Relaxed surfaces of Fe (P63/mmc)

Miller indices refer to the conventional cell with roughly a = 2.4 Å, c = 3.8 Å. A slab's termination, or an adsorbate's site, needn't be the most stable one. Unless it was free, the lattice is the bulk crystal's, which may come from another functional.

A (0001) slab (Fe6, net moment 16.1 μB), relaxed in RPBE:
6
Lattice="2.549 0 0 -1.2745 2.2075 0 0 0 25.2003" pbc="T T F"
Fe 0 1.472 7.106
Fe 1.275 0.736 9.287
Fe 0 1.472 11.496
Fe 1.275 0.736 13.705
Fe 0 1.472 15.913
Fe 1.275 0.736 18.094

A (0001) slab with H added as an adsorbate (Fe42H, net moment 110.6 μB), relaxed in RPBE with the first 21 atoms held:
43
Lattice="-1.2745 6.6226 0 -6.3726 2.2075 0 0 0 25.2003" pbc="T T F"
Fe -2.549 1.472 5.856
Fe -6.373 3.679 5.856
Fe -3.824 3.679 5.856
Fe -1.275 3.679 5.856
Fe -5.098 5.887 5.856
Fe -2.549 5.887 5.856
Fe -6.373 8.094 5.856
Fe -1.275 0.736 8.037
Fe -5.098 2.943 8.037
Fe -2.549 2.943 8.037
Fe -6.373 5.151 8.037
Fe -3.824 5.151 8.037
Fe -1.275 5.151 8.037
Fe -5.098 7.358 8.037
Fe -2.549 1.472 10.246
Fe -6.373 3.679 10.246
Fe -3.824 3.679 10.246
Fe -1.275 3.679 10.246
Fe -5.098 5.887 10.246
Fe -2.549 5.887 10.246
Fe -6.373 8.094 10.246
Fe -1.272 0.728 12.448
Fe -2.543 2.95 12.448
Fe -5.106 7.36 12.448
Fe -5.086 2.94 12.455
Fe -6.382 5.142 12.455
Fe -3.827 5.163 12.455
Fe -1.275 5.151 12.477
Fe -2.549 1.472 14.625
Fe -6.374 3.686 14.649
Fe -3.829 3.674 14.649
Fe -5.091 5.885 14.649
Fe -1.293 3.685 14.692
Fe -2.535 5.899 14.692
Fe -6.369 8.076 14.692
Fe -5.145 2.949 16.816
Fe -3.805 5.108 16.816
Fe -6.344 5.189 16.816
Fe -1.291 0.733 16.855
Fe -2.539 2.93 16.855
Fe -1.275 5.151 16.913
Fe -5.092 7.374 16.855
H -2.549 1.472 17.894

A (0001) slab with H added as an adsorbate (Fe42H, net moment 110.5 μB), relaxed in RPBE with the first 21 atoms held:
43
Lattice="-1.2745 6.6226 0 -6.3726 2.2075 0 0 0 25.2003" pbc="T T F"
Fe -2.549 1.472 5.856
Fe -6.373 3.679 5.856
Fe -3.824 3.679 5.856
Fe -1.275 3.679 5.856
Fe -5.098 5.887 5.856
Fe -2.549 5.887 5.856
Fe -6.373 8.094 5.856
Fe -1.275 0.736 8.037
Fe -5.098 2.943 8.037
Fe -2.549 2.943 8.037
Fe -6.373 5.151 8.037
Fe -3.824 5.151 8.037
Fe -1.275 5.151 8.037
Fe -5.098 7.358 8.037
Fe -2.549 1.472 10.246
Fe -6.373 3.679 10.246
Fe -3.824 3.679 10.246
Fe -1.275 3.679 10.246
Fe -5.098 5.887 10.246
Fe -2.549 5.887 10.246
Fe -6.373 8.094 10.246
Fe -6.378 5.146 12.443
Fe -3.816 5.149 12.443
Fe -5.1 7.366 12.443
Fe -1.277 0.729 12.457
Fe -5.103 2.949 12.457
Fe -2.549 2.943 12.456
Fe -1.267 5.152 12.457
Fe -5.098 5.887 14.6
Fe -2.518 1.468 14.659
Fe -6.373 3.688 14.672
Fe -3.842 3.655 14.659
Fe -1.287 3.708 14.659
Fe -2.556 5.882 14.672
Fe -6.365 8.09 14.672
Fe -2.549 2.943 16.806
Fe -3.848 5.126 16.782
Fe -6.382 5.184 16.782
Fe -5.064 7.35 16.782
Fe -1.263 0.733 16.905
Fe -5.106 2.935 16.905
Fe -1.278 5.163 16.905
H 0 0 17.94

A (0001) slab with N added as an adsorbate (Fe42N, net moment 108.3 μB), relaxed in RPBE with the first 21 atoms held:
43
Lattice="-1.2745 6.6226 0 -6.3726 2.2075 0 0 0 25.2003" pbc="T T F"
Fe -2.549 1.472 5.856
Fe -6.373 3.679 5.856
Fe -3.824 3.679 5.856
Fe -1.275 3.679 5.856
Fe -5.098 5.887 5.856
Fe -2.549 5.887 5.856
Fe -6.373 8.094 5.856
Fe -1.275 0.736 8.037
Fe -5.098 2.943 8.037
Fe -2.549 2.943 8.037
Fe -6.373 5.151 8.037
Fe -3.824 5.151 8.037
Fe -1.275 5.151 8.037
Fe -5.098 7.358 8.037
Fe -2.549 1.472 10.246
Fe -6.373 3.679 10.246
Fe -3.824 3.679 10.246
Fe -1.275 3.679 10.246
Fe -5.098 5.887 10.246
Fe -2.549 5.887 10.246
Fe -6.373 8.094 10.246
Fe -3.823 5.143 12.444
Fe -6.379 5.155 12.444
Fe -5.091 7.362 12.444
Fe -1.275 0.73 12.461
Fe -5.103 2.947 12.461
Fe -2.549 2.943 12.472
Fe -1.269 5.153 12.461
Fe -5.098 5.887 14.6
Fe -2.547 1.478 14.675
Fe -6.363 3.671 14.667
Fe -3.819 3.675 14.675
Fe -1.281 3.678 14.675
Fe -2.547 5.9 14.667
Fe -6.385 8.09 14.667
Fe -3.847 5.133 16.785
Fe -6.376 5.18 16.785
Fe -5.071 7.347 16.785
Fe -1.303 0.767 16.892
Fe -2.549 2.943 16.865
Fe -5.057 2.952 16.892
Fe -1.287 5.111 16.892
N 0 0 17.84

A (0001) slab with N added as an adsorbate (Fe42N, net moment 108.2 μB), relaxed in RPBE with the first 21 atoms held:
43
Lattice="-1.2745 6.6226 0 -6.3726 2.2075 0 0 0 25.2003" pbc="T T F"
Fe -2.549 1.472 5.856
Fe -6.373 3.679 5.856
Fe -3.824 3.679 5.856
Fe -1.275 3.679 5.856
Fe -5.098 5.887 5.856
Fe -2.549 5.887 5.856
Fe -6.373 8.094 5.856
Fe -1.275 0.736 8.037
Fe -5.098 2.943 8.037
Fe -2.549 2.943 8.037
Fe -6.373 5.151 8.037
Fe -3.824 5.151 8.037
Fe -1.275 5.151 8.037
Fe -5.098 7.358 8.037
Fe -2.549 1.472 10.246
Fe -6.373 3.679 10.246
Fe -3.824 3.679 10.246
Fe -1.275 3.679 10.246
Fe -5.098 5.887 10.246
Fe -2.549 5.887 10.246
Fe -6.373 8.094 10.246
Fe -5.125 2.947 12.435
Fe -3.813 5.126 12.435
Fe -6.356 5.173 12.435
Fe -1.301 0.722 12.47
Fe -2.524 2.927 12.47
Fe -1.275 5.151 12.467
Fe -5.097 7.388 12.47
Fe -6.386 3.706 14.609
Fe -3.84 3.655 14.609
Fe -5.069 5.885 14.609
Fe -1.315 3.69 14.674
Fe -2.519 5.916 14.674
Fe -6.362 8.054 14.674
Fe -2.549 1.472 14.76
Fe -5.124 2.933 16.725
Fe -3.802 5.134 16.725
Fe -6.369 5.179 16.725
Fe -1.234 0.717 16.948
Fe -2.553 2.988 16.948
Fe -1.275 5.151 16.88
Fe -5.134 7.333 16.948
N -2.549 1.472 17.873

A (0001) slab (Fe42, net moment 110.7 μB), relaxed in RPBE with the first 21 atoms held:
42
Lattice="-1.2745 6.6226 0 -6.3726 2.2075 0 0 0 25.2003" pbc="T T F"
Fe -2.549 1.472 5.856
Fe -6.373 3.679 5.856
Fe -3.824 3.679 5.856
Fe -1.275 3.679 5.856
Fe -5.098 5.887 5.856
Fe -2.549 5.887 5.856
Fe -6.373 8.094 5.856
Fe -1.275 0.736 8.037
Fe -5.098 2.943 8.037
Fe -2.549 2.943 8.037
Fe -6.373 5.151 8.037
Fe -3.824 5.151 8.037
Fe -1.275 5.151 8.037
Fe -5.098 7.358 8.037
Fe -2.549 1.472 10.246
Fe -6.373 3.679 10.246
Fe -3.824 3.679 10.246
Fe -1.275 3.679 10.246
Fe -5.098 5.887 10.246
Fe -2.549 5.887 10.246
Fe -6.373 8.094 10.246
Fe -6.377 5.15 12.447
Fe -3.82 5.148 12.447
Fe -5.097 7.363 12.447
Fe -1.277 0.732 12.461
Fe -5.1 2.948 12.461
Fe -2.549 2.943 12.46
Fe -1.27 5.151 12.461
Fe -5.098 5.887 14.628
Fe -2.543 1.475 14.669
Fe -6.367 3.679 14.671
Fe -3.823 3.672 14.669
Fe -1.281 3.683 14.669
Fe -2.552 5.892 14.671
Fe -6.376 8.09 14.671
Fe -3.827 5.143 16.814
Fe -6.378 5.158 16.814
Fe -5.089 7.36 16.814
Fe -1.269 0.735 16.866
Fe -5.101 2.939 16.866
Fe -2.549 2.943 16.868
Fe -1.277 5.156 16.866

A (0001) slab (Fe8, net moment 22.1 μB), relaxed in r2SCAN:
8
Lattice="2.5306 0 0 -1.2653 2.1916 0 0 0 29.5047" pbc="T T F"
Fe 1.265 0.731 7.13
Fe 0 1.461 9.276
Fe 1.265 0.731 11.463
Fe 0 1.461 13.655
Fe 1.265 0.731 15.849
Fe 0 1.461 18.042
Fe 1.265 0.731 20.229
Fe 0 1.461 22.374
